Relaxed structures: Fm-3m Ag(110) on P-3m1 MgI2(0001)

5 cells of Ag(110) on 4 of MgI2(0001), with [001] along [11-20]; the film is strained by +1.8% and −0.3% in the plane and −0.6% along its normal. The learned potential PET-MAD placed the film on the substrate, for up to three pairs of terminations. DFT then relaxed up to 6 Å on each side of the interface, with the rest of the substrate held and the rest of the film rigid, and the same atoms of each slab alone.

The interface (Ag40I24Mg12), relaxed in r2SCAN+rVV10:
76
Lattice="4.1553 0 0 0 14.3945 0 0 0 43.2" pbc="T T F"
I 2.075 1.196 6.764
I 4.152 4.794 6.764
I 2.075 8.393 6.764
I 4.152 11.992 6.764
Mg 2.073 3.593 8.417
Mg 4.15 7.192 8.417
Mg 2.073 10.79 8.417
Mg 4.15 14.389 8.417
I 4.151 2.395 10.078
I 2.073 5.993 10.078
I 4.151 9.592 10.078
I 2.073 13.191 10.078
I 2.078 1.2 13.598
I 0 4.798 13.598
I 2.078 8.397 13.598
I 0 11.995 13.598
Mg 0 0 15.264
Mg 2.078 3.599 15.264
Mg 0 7.197 15.264
Mg 2.078 10.796 15.264
I 0 2.399 16.93
I 2.078 5.998 16.93
I 0 9.596 16.93
I 2.078 13.195 16.93
I 2.097 1.189 20.378
I 0.007 4.791 20.366
I 2.102 8.395 20.358
I 0.007 11.991 20.381
Mg 2.079 3.589 22.026
Mg 0.032 7.198 22.013
Mg 2.08 10.782 22.031
Mg 0.026 14.39 22.04
I 0.009 2.401 23.709
I 2.1 5.992 23.685
I 0.016 9.576 23.705
I 2.095 13.185 23.716
Ag 1.214 0.305 26.63
Ag 1.22 3.181 26.622
Ag 1.204 6.057 26.628
Ag 1.22 8.933 26.62
Ag 1.214 11.809 26.629
Ag 3.287 1.729 27.92
Ag 3.293 4.61 27.919
Ag 3.293 7.502 27.918
Ag 3.287 10.385 27.917
Ag 3.301 13.255 27.921
Ag 1.215 0.3 29.426
Ag 1.217 3.181 29.421
Ag 1.209 6.057 29.422
Ag 1.218 8.932 29.419
Ag 1.214 11.812 29.425
Ag 3.295 1.74 30.834
Ag 3.29 4.617 30.835
Ag 3.291 7.495 30.834
Ag 3.295 10.371 30.833
Ag 3.29 13.253 30.834
Ag 1.215 0.298 32.283
Ag 1.215 3.177 32.283
Ag 1.215 6.056 32.283
Ag 1.215 8.934 32.283
Ag 1.215 11.813 32.283
Ag 3.291 1.74 33.69
Ag 3.291 4.619 33.69
Ag 3.291 7.498 33.69
Ag 3.291 10.377 33.69
Ag 3.291 13.256 33.69
Ag 1.212 0.298 35.19
Ag 1.212 3.177 35.19
Ag 1.212 6.056 35.19
Ag 1.212 8.935 35.19
Ag 1.212 11.814 35.19
Ag 3.288 1.736 36.484
Ag 3.288 4.615 36.484
Ag 3.288 7.494 36.484
Ag 3.288 10.373 36.484
Ag 3.288 13.252 36.484

The strained slab of Fm-3m Ag(110) alone (Ag40), relaxed in r2SCAN+rVV10:
40
Lattice="4.1553 0 0 0 14.3945 0 0 0 23.04" pbc="T T F"
Ag 1.212 0.298 6.598
Ag 1.213 3.178 6.598
Ag 1.213 6.058 6.598
Ag 1.213 8.935 6.599
Ag 1.212 11.813 6.598
Ag 3.292 1.738 7.891
Ag 3.292 4.617 7.891
Ag 3.292 7.496 7.894
Ag 3.292 10.375 7.892
Ag 3.292 13.253 7.891
Ag 1.216 0.296 9.398
Ag 1.215 3.175 9.398
Ag 1.217 6.053 9.398
Ag 1.216 8.934 9.398
Ag 1.217 11.812 9.398
Ag 3.295 1.734 10.798
Ag 3.294 4.613 10.798
Ag 3.294 7.492 10.798
Ag 3.295 10.372 10.798
Ag 3.296 13.25 10.798
Ag 1.218 0.295 12.24
Ag 1.218 3.174 12.24
Ag 1.218 6.053 12.24
Ag 1.218 8.932 12.24
Ag 1.218 11.811 12.24
Ag 3.294 1.738 13.648
Ag 3.294 4.617 13.648
Ag 3.294 7.496 13.648
Ag 3.294 10.374 13.648
Ag 3.294 13.253 13.648
Ag 1.215 0.296 15.148
Ag 1.215 3.175 15.148
Ag 1.215 6.053 15.148
Ag 1.215 8.932 15.148
Ag 1.215 11.811 15.148
Ag 3.291 1.734 16.442
Ag 3.291 4.613 16.442
Ag 3.291 7.492 16.442
Ag 3.291 10.371 16.442
Ag 3.291 13.25 16.442
